Relaxed structures: amorphous In55Ga25Si20 oxide

A learned potential made each cell by melting and quenching, and DFT then relaxed it at 0 K.

A cell of the glass, with its volume free (Ga9In21O61Si8), relaxed in r2SCAN+rVV10:
99
Lattice="10.8371 0 0 0 10.8371 0 0 0 10.8371" pbc="T T T"
O 7.177 9.314 0.015
Ga 1.667 5.004 0.147
Ga 7.123 7.347 0.148
In 10.067 7.675 0.337
In 3.144 1.782 0.442
Si 6.543 10.65 0.744
O 1.636 3.261 0.763
O 8.29 3.305 0.816
O 7.721 0.869 0.962
O 3.444 8.798 1.021
In 6.319 3.751 1.173
O 2.719 6.1 1.207
O 8.394 6.619 1.292
O 5.638 7.315 1.372
O 0.661 8.686 1.539
O 10.346 1.29 1.621
O 4.55 2.798 1.62
O 2.754 0.599 2.126
Ga 4.03 10.078 2.211
O 5.876 10.26 2.212
Ga 8.597 2.021 2.323
In 0.741 2.705 2.573
In 2.313 7.604 2.588
In 10.381 10.284 2.569
O 5.658 5.107 2.67
O 8.767 8.949 2.714
Si 5.505 6.707 2.904
Ga 8.359 7.182 3.03
O 9.696 3.506 3.133
O 6.918 2.686 3.194
In 4.102 3.721 3.373
O 2.023 4.286 3.483
O 8.77 0.677 3.675
O 4.109 6.995 3.677
O 3.128 9.361 3.698
O 6.688 7.43 3.772
In 7.302 9.972 3.901
O 9.318 6.06 4.002
O 1.167 6.716 4.19
O 0.759 1.568 4.331
In 2.459 0.442 4.405
Si 9.44 4.522 4.365
O 0.423 9.778 4.469
O 3.742 2.092 4.677
Si 6.754 3.115 4.746
Si 1.464 5.179 4.737
O 5.445 4.043 5.091
O 5.614 9.965 5.054
O 8.104 4 5.166
O 0.025 4.5 5.246
Ga 0.575 8.162 5.378
In 10.061 0.585 5.463
In 4.012 8.484 5.493
O 8.597 9.822 5.589
O 6.75 1.89 5.86
O 2.522 5.074 5.958
O 3.366 10.526 6.208
Ga 5.315 0.464 6.285
In 3.789 3.353 6.422
O 9.977 7.684 6.39
O 2.064 8.105 6.38
O 9.641 2.22 6.596
Si 8.741 8.645 6.676
O 4.438 7.078 6.939
O 7.322 7.928 6.977
O 2.018 2.554 7.304
In 7.936 3.015 7.442
In 0.251 3.471 7.414
O 4.497 1.663 7.47
In 6.157 6.188 7.529
O 0.35 10.728 7.511
In 2.379 6.533 7.715
In 2.394 0.6 7.795
O 7.828 5.067 7.782
O 4.897 4.451 7.919
O 0.492 5.477 7.9
O 5.976 10.638 7.962
O 8.913 9.562 8.073
In 6.883 9.059 8.755
Si 10.194 10.354 8.769
O 9.605 3.441 9.043
In 9.537 5.566 8.999
Ga 5.498 1.3 9.058
O 7.094 2.238 9.173
Si 4.374 4.233 9.44
O 2.703 7.761 9.403
O 2.908 4.991 9.5
O 5.899 7.327 9.48
O 9.635 0.731 9.607
O 8.589 7.315 9.677
O 2.446 0.37 9.842
O 4.258 2.66 9.751
O 0 9.216 9.768
Ga 8.7 2.156 10.227
O 5.34 4.965 10.526
In 1.933 9.335 10.519
O 5.288 0.36 10.695
O 0.071 5.843 10.7
In 4.134 6.976 10.702

A cell of the glass, with its volume free (Ga10In22O64Si8), relaxed in r2SCAN+rVV10:
104
Lattice="11.0478 0 0 0 11.0478 0 0 0 11.0478" pbc="T T T"
Si 9.406 2.024 0.051
In 9.287 8.271 0.111
Ga 7.357 0.307 0.155
O 9.133 3.641 0.205
O 10.475 9.96 0.241
In 3.961 0.768 0.297
O 10.256 6.267 0.282
O 1.893 0.223 0.417
Ga 1.08 6.021 0.434
In 1.444 2.339 0.934
Ga 3.852 6.631 0.976
Ga 2.216 9.216 1.034
O 3.885 4.801 1.051
In 5.824 8.922 1.137
O 8.839 1.124 1.322
O 0.927 4.366 1.321
O 2.077 7.285 1.389
O 7.676 7.749 1.434
O 3.814 10.035 1.638
O 6.449 10.844 1.721
In 9.976 4.602 1.888
O 3.38 1.873 2.058
In 10.401 10.756 2.205
O 4.798 7.465 2.426
O 0.665 1.303 2.603
O 1.186 9.589 2.632
O 9.896 8.273 2.708
In 3.761 3.753 2.84
Si 8.465 7.421 2.829
O 8.715 5.825 2.949
In 2.613 0.19 3.321
O 6.941 2.613 3.327
In 7.286 0.611 3.428
O 3.291 5.762 3.548
O 9.969 3.472 3.59
Ga 0.594 8.114 3.679
Si 4.04 7.177 3.849
O 0.319 6.249 3.889
O 9.198 10.83 3.9
O 7.595 7.851 4.104
O 2.07 3.495 4.152
O 2.781 8.13 4.323
O 4.315 0.518 4.496
In 0.352 2.247 4.484
O 5.032 4.067 4.49
Ga 1.706 5.247 4.456
Si 6.498 3.335 4.687
In 9.542 5.086 4.878
O 6.665 10.401 4.927
O 1.438 0.486 5.06
O 5.099 7.271 5.067
O 7.494 4.472 5.285
In 8.425 9.357 5.293
O 0.514 8.64 5.515
O 6.108 2.153 5.784
Si 4.686 1.284 5.858
In 6.945 6.495 5.95
O 10.946 4.057 6.049
O 9.073 6.748 6.011
In 5.24 9.318 5.971
O 2.409 5.784 6.122
Ga 2.172 7.84 6.183
O 10.361 1.598 6.342
In 4.013 4.342 6.379
O 3.533 2.27 6.462
In 0.235 10.7 6.504
O 6.977 8.431 6.793
O 4.871 0.165 7.02
O 3.557 8.718 7.018
O 9.524 9.652 7.048
Si 10.528 2.971 7.225
O 5.585 5.431 7.208
In 10.317 7.578 7.479
O 1.354 7.511 7.842
O 9.111 3.191 8.028
O 6.995 0.359 8.138
In 1.504 5.312 8.124
O 0.737 3.065 8.243
O 3.195 4.064 8.284
O 10.57 5.614 8.291
O 1.023 0.159 8.388
In 2.469 1.894 8.391
Ga 7.653 2.079 8.366
O 6.264 3.22 8.529
In 7.671 9.307 8.549
Si 5.356 0.094 8.703
Si 6.152 4.845 8.668
O 7.531 5.646 8.848
O 5.473 9.509 8.868
O 3.715 0.31 9.143
In 3.488 8.715 9.096
O 9.135 7.941 9.154
In 9.25 5.063 9.653
O 5.169 5.202 9.877
O 8.36 1.456 9.999
O 2.229 5.71 10.101
Ga 0.752 10.664 10.124
Ga 3.598 4.347 10.2
O 5.761 0.781 10.286
O 1.807 9.014 10.253
O 2.946 2.601 10.459
O 10.92 1.715 10.717
O 7.586 9.608 10.661
O 4.484 7.914 10.858

A cell of the glass, with its volume free (Ga10In22O64Si8), relaxed in r2SCAN+rVV10:
104
Lattice="11.0229 0 0 0 11.0229 0 0 0 11.0229" pbc="T T T"
O 9.582 4.589 0.333
O 3.218 5.296 0.287
O 10.572 8.764 0.309
O 2.878 1.716 0.416
O 7.43 9.385 0.518
In 9.556 10.745 0.525
Si 1.296 2.198 0.572
In 5.465 4.792 0.572
O 0.416 0.831 0.803
Si 6.868 1.697 0.961
Ga 7.143 7.531 1.082
O 6.952 3.294 1.219
In 2.298 10.624 1.214
O 8.257 1.026 1.531
O 9.005 7.026 1.557
O 1.235 3.274 1.799
O 5.749 0.892 1.945
O 6.632 5.851 1.883
In 8.373 4.763 2.178
O 3.389 8.454 2.191
In 2.621 5.05 2.306
O 1.304 6.7 2.34
Ga 10.227 8.384 2.269
O 4.377 3.947 2.411
O 6.068 8.396 2.412
O 0.966 9.307 2.465
In 7.066 10.285 2.51
O 9.313 9.982 2.613
Si 1.946 8.096 2.888
O 2.856 0.497 2.957
In 4.402 1.977 3.155
Si 4.683 8.005 3.152
O 9.728 3.715 3.366
Ga 0.434 3.203 3.485
O 4.371 6.443 3.467
O 10.225 7.52 3.934
O 0.491 1.397 4.038
O 1.587 4.523 4.122
In 5.525 4.779 4.202
O 7.608 5.045 4.249
In 9.559 0.348 4.297
O 5.908 2.683 4.343
Si 2.059 0.892 4.363
O 4.613 9.085 4.356
O 2.075 7.903 4.507
O 7.409 10.66 4.533
O 2.926 2.182 4.81
In 0.586 6.248 4.769
Ga 8.752 3.762 5.113
O 7.513 7.903 5.123
O 8.7 1.942 5.227
Ga 9.304 8.373 5.283
O 2.031 10.635 5.331
O 10.204 9.921 5.614
In 6.694 1.342 5.665
Ga 3.214 8.894 5.653
O 9.961 5.091 5.765
In 6.204 9.278 6.002
O 5.062 0.072 6.089
O 4.743 4.662 6.174
In 7.863 6.151 6.282
In 2.793 4.191 6.597
O 1.466 6.041 6.631
O 7.658 4.121 6.731
O 4.631 8.064 6.689
O 9.517 7.428 6.881
O 0.861 3.454 6.978
In 0.703 10.376 7.072
Ga 0.021 5.108 7.307
O 2.563 9.308 7.376
O 10.117 0.84 7.483
In 3.779 0.447 7.639
O 6.914 1.672 7.74
O 3.957 2.556 7.812
In 5.92 3.676 7.82
O 7.299 9.703 7.788
O 6.637 6.546 7.928
O 1.826 0.753 8.212
In 9.085 8.89 8.348
Ga 8.546 1.198 8.4
In 0.348 2.155 8.445
Ga 3.98 8.506 8.365
O 0.068 9.103 8.609
O 2.546 4.848 8.834
O 10.237 5.088 8.958
O 4.717 10.098 8.994
O 9.332 2.612 9.422
Si 7.251 6.385 9.375
O 3.653 7.212 9.532
O 7.688 4.786 9.577
O 8.791 10.782 9.62
In 3.297 3.053 9.748
O 8.609 7.284 9.657
O 5.17 3.906 9.789
Si 9.182 4.163 9.814
In 6.591 10.34 9.77
Si 2.658 6.043 9.925
Ga 1.035 8.741 10.094
O 1.066 2.991 10.203
O 1.194 6.816 10.248
O 6.523 1.264 10.479
O 2.473 9.655 10.541
O 6.252 6.798 10.581
In 10.215 6.577 10.846

A cell of the glass, with its volume free (Ga10In22O64Si8), relaxed in r2SCAN+rVV10:
104
Lattice="11.0551 0 0 0 11.0551 0 0 0 11.0551" pbc="T T T"
O 9.433 1.744 0.233
O 1.245 2.393 0.204
O 9.929 8.363 0.295
In 9.487 10.331 0.265
In 4.991 0.967 0.522
O 3.301 10.93 0.533
Ga 1.578 0.586 0.58
In 6.264 3.994 0.633
In 1.445 6.061 0.943
O 8.335 6.297 0.905
In 6.115 7.292 1.084
O 4.033 8.127 1.287
O 6.64 2.049 1.421
O 0.212 10.687 1.396
Ga 1.653 3.039 1.943
O 5.653 5.421 1.93
O 8.341 10.86 1.876
O 2.634 4.567 2.181
Ga 9.262 5.422 2.241
O 2.284 1.367 2.387
In 9.308 1.706 2.385
O 11.024 5.695 2.391
O 8.371 3.78 2.521
O 1.795 7.465 2.569
O 5.08 0.6 2.662
Si 3.28 8.172 2.74
O 6.578 8.263 2.801
Si 6.124 1.827 2.971
O 0.06 3.021 2.995
O 2.811 9.675 3.188
In 0.287 9.854 3.266
Ga 3.381 0.353 3.449
O 5.579 3.229 3.507
In 4.215 5.023 3.523
In 7.423 9.997 3.51
O 8.557 6.074 3.846
O 4.028 7.229 3.823
O 10.147 0.458 3.862
O 7.352 1.254 3.908
Ga 7.279 4.461 3.9
Ga 0.757 6.621 3.937
O 10.439 7.97 3.865
Si 0.301 3.447 4.574
O 6.036 5.648 4.564
O 1.025 4.896 4.714
Si 9.164 7.348 4.752
In 5.928 7.767 4.787
O 5.764 9.847 4.866
O 8.109 8.54 4.986
O 3.765 0.969 5.092
O 0.992 10.102 5.198
O 1.3 2.373 5.311
O 9.987 3.415 5.427
O 7.373 3.588 5.536
O 3.735 4.377 5.558
O 1.629 7.187 5.562
Ga 7.696 1.822 5.704
In 11.019 0.79 5.771
O 9.75 6.667 6.065
Ga 1.696 8.859 6.296
O 9.066 0.832 6.405
In 4.821 10.757 6.421
In 3.174 2.411 6.474
In 5.874 4.898 6.508
In 2.095 5.334 6.557
O 5.553 6.998 6.784
O 3.46 9.13 6.796
O 6.513 1.008 6.878
In 9.545 4.811 6.941
O 0.702 0.489 7.672
O 7.657 4.906 7.699
Ga 4.226 7.743 7.741
O 3.958 0.999 7.833
O 0.333 5.283 7.864
O 2.36 3.594 7.985
O 5.086 3.727 7.958
O 0.749 8.864 7.999
In 8.197 10.976 7.994
O 3 6.431 8.193
O 6.805 9.498 8.175
In 5.664 1.862 8.682
Si 0.415 10.366 8.707
O 9.969 3.09 8.964
In 0.843 6.906 9.024
O 7.765 1.627 9.223
O 9.871 10.412 9.206
O 4.616 8.661 9.347
In 0.847 3.545 9.431
In 3.904 4.641 9.399
Ga 7.431 5.514 9.372
O 8.591 6.91 9.436
Si 6.068 9.451 9.613
Si 8.828 2.586 10.018
O 1.349 10.501 10.022
O 5.734 11.025 9.959
O 5.76 5.653 10.202
O 2.133 4.886 10.405
O 4.852 2.818 10.539
O 7.969 3.939 10.45
O 10.693 5.964 10.643
O 1.769 7.64 10.662
In 3.048 9.148 10.673
Si 9.382 6.959 10.845
O 6.804 8.773 10.858

A cell of the glass, with its volume free (Ga10In22O64Si8), relaxed in r2SCAN+rVV10:
104
Lattice="10.9669 0 0 0 10.9669 0 0 0 10.9669" pbc="T T T"
O 9.992 1.013 0.104
Ga 3.88 4.274 0.408
Ga 4.231 1.289 0.532
O 5.579 3.6 0.528
O 0.609 6.028 0.611
O 9.71 8.948 0.63
O 3.456 5.989 0.705
O 3.19 10.665 0.657
O 10.3 3.654 0.878
O 3.057 2.652 1.194
O 8.928 5.917 1.197
In 5.224 7.351 1.198
Ga 8.332 7.785 1.295
Si 10.416 5.201 1.435
Ga 2.155 7.132 1.443
In 7.311 4.308 1.585
O 7.664 2.194 1.733
O 5.412 0.644 1.783
In 9.891 1.751 2.034
O 6.774 8.477 2.044
O 3.58 8.177 2.126
O 5.65 5.601 2.34
In 10.744 9.169 2.479
Si 6.64 1.29 2.665
In 3.659 10.184 2.707
Si 2.485 2.549 2.785
O 0.883 7.412 2.772
O 0.857 2.409 2.876
O 10.532 5.025 3.065
O 9.094 7.975 3.14
O 7.525 0.088 3.334
O 10.386 0.054 3.327
O 2.947 3.942 3.428
O 2.988 1.173 3.506
O 1.788 9.722 3.571
O 7.589 4.979 3.729
O 5.993 2.211 3.842
Si 6.063 5.587 3.926
O 9.179 2.274 3.984
In 7.287 8.941 4.043
O 5.107 9.691 4.057
In 9.3 6.182 4.371
In 10.824 3.399 4.508
Ga 8.91 0.54 4.595
O 6.076 7.056 4.611
In 1.457 7.924 4.738
In 1.244 0.311 4.809
O 5.102 4.677 4.925
Ga 2.967 4.75 5.065
O 2.973 6.599 5.187
O 8.71 9.941 5.478
Ga 5.835 1.757 5.565
Si 4.839 9.761 5.642
O 1.273 4.254 5.673
O 8.309 7.351 5.745
O 10.872 6.886 5.769
O 9.466 4.467 5.872
O 0.514 9.483 5.921
O 4.686 0.376 5.988
O 0.08 1.676 5.987
O 7.632 1.324 6.18
O 3.515 9.032 6.238
O 6.229 9.197 6.243
Ga 6.633 7.404 6.489
O 2.129 0.635 6.841
In 9.633 8.58 6.823
Ga 3.466 7.226 6.876
In 8.582 3.048 7.037
O 3.341 4.578 7.015
In 5.395 4.63 7.001
In 0.071 5.239 7.112
O 5.328 2.533 7.19
O 5.131 6.679 7.376
Si 0.79 1.653 7.55
In 1.535 9.641 7.731
Ga 7.428 0.314 7.822
In 3.985 0.857 8.01
O 7.177 4.434 7.995
O 2.097 7.562 8
O 10.515 2.911 8.084
O 7.496 7.511 8.156
O 2.084 2.543 8.276
Si 2.658 4.073 8.425
O 5.82 10.653 8.444
O 0.247 0.424 8.505
O 8.401 9.952 8.618
O 10.784 8.685 8.702
O 7.965 1.869 8.803
O 1.432 5.037 8.785
O 10.001 5.957 8.805
O 2.991 10.201 9.108
In 6.479 8.871 9.329
In 8.05 5.934 9.394
O 3.881 4.167 9.483
In 6.295 2.987 9.58
In 0.771 6.946 9.598
O 4.718 1.631 9.815
In 10.008 10.251 9.913
In 9.669 2.78 10.013
O 7.982 4.068 10.454
O 4.669 8.663 10.47
Si 3.213 9.422 10.514
O 7.097 7.287 10.767
O 1.96 8.383 10.856

A cell of the glass, with its volume free (Ga10In22O64Si8), relaxed in r2SCAN+rVV10:
104
Lattice="11.0042 0 0 0 11.0042 0 0 0 11.0042" pbc="T T T"
In 3.88 10.342 0.143
O 7.888 9.659 0.176
O 0.292 5.313 0.324
Si 9.154 2.193 0.358
O 9.157 3.791 0.352
O 2.276 1.029 0.507
Si 6.055 4.469 0.465
O 5.533 6.048 0.526
O 10.753 1.803 0.651
O 4.842 3.376 0.899
Si 1.823 5.165 0.897
O 5.454 10.116 1.735
O 8.493 1.775 1.784
O 2.069 3.877 1.827
O 7.006 4.471 1.789
O 10.321 8.016 1.826
In 1.361 8.619 1.805
Ga 7.231 9.776 1.861
O 0.567 10.543 1.898
O 1.768 6.432 2.027
O 3.079 9.925 2.189
Ga 2.017 0.664 2.377
In 6.25 6.482 2.484
O 7.511 8.091 2.664
In 10.158 0.779 2.788
In 3.79 3.302 2.813
O 4.488 7.796 2.836
Si 4.49 9.433 2.914
O 8.446 10.394 3.095
O 3.575 1.275 3.232
In 8.16 3.368 3.243
In 10.904 6.03 3.215
O 10.098 4.164 3.33
Ga 9.308 8.667 3.341
O 4.617 5.183 3.451
O 0.942 1.635 3.593
In 3.007 6.52 3.95
O 1.709 8.191 3.89
O 7.445 5.358 4.152
O 6.241 2.827 4.32
O 4.854 10.012 4.333
O 9.68 7.197 4.376
O 10.475 9.978 4.353
O 9.343 1.89 4.496
Ga 5.873 4.622 4.727
O 1.174 5.465 4.812
In 0.225 3.226 4.886
O 3.03 3.228 4.897
Ga 1.077 9.416 5.038
Ga 2.974 1.346 5.078
In 8.925 0.012 5.338
O 6.046 7.284 5.531
In 8.066 6.736 5.633
O 2.081 10.814 5.675
In 6.187 9.425 5.761
O 7.014 0.37 5.955
Ga 6.036 1.944 5.96
O 8.269 8.902 5.951
O 3.278 6.504 6.054
O 4.358 1.222 6.402
O 5.327 4.648 6.4
O 1.172 2.148 6.592
In 3.306 4.196 6.712
O 0.596 8.741 6.709
O 10.053 3.881 6.757
In 1.253 6.669 6.817
Ga 4.804 7.117 6.923
O 10.046 6.557 7.167
O 4.72 8.982 7.168
O 9.695 10.988 7.347
In 0.862 0.203 7.418
O 6.901 2.677 7.443
O 7.813 5.346 7.39
Si 9.395 5.104 7.602
In 9.661 8.747 7.596
O 1.669 4.872 7.719
In 4.369 10.822 8.028
In 7.924 1.072 8.243
Ga 6.099 4.387 8.185
In 0.551 3.271 8.268
O 4.321 3.534 8.402
O 5.276 6.24 8.457
O 6.5 10.63 8.524
O 2.262 10.164 8.647
O 2.346 7.466 8.667
O 8.255 8.303 9.011
O 9.972 4.706 9.113
O 0.438 1.204 9.226
Si 1.694 8.776 9.348
O 0.041 8.765 9.466
Ga 6.795 9.23 9.664
O 4.301 0.851 9.828
O 6.538 4.064 9.998
O 8.625 1.495 10.063
O 1.654 3.117 10.148
In 4.136 6.888 10.052
In 3.773 2.881 10.202
O 5.051 8.813 10.184
Si 1.035 1.684 10.666
Si 9.808 5.095 10.728
O 2.944 5.404 10.791
In 9.447 8.267 10.848
O 2.32 8.799 10.892
O 8.871 6.336 10.968
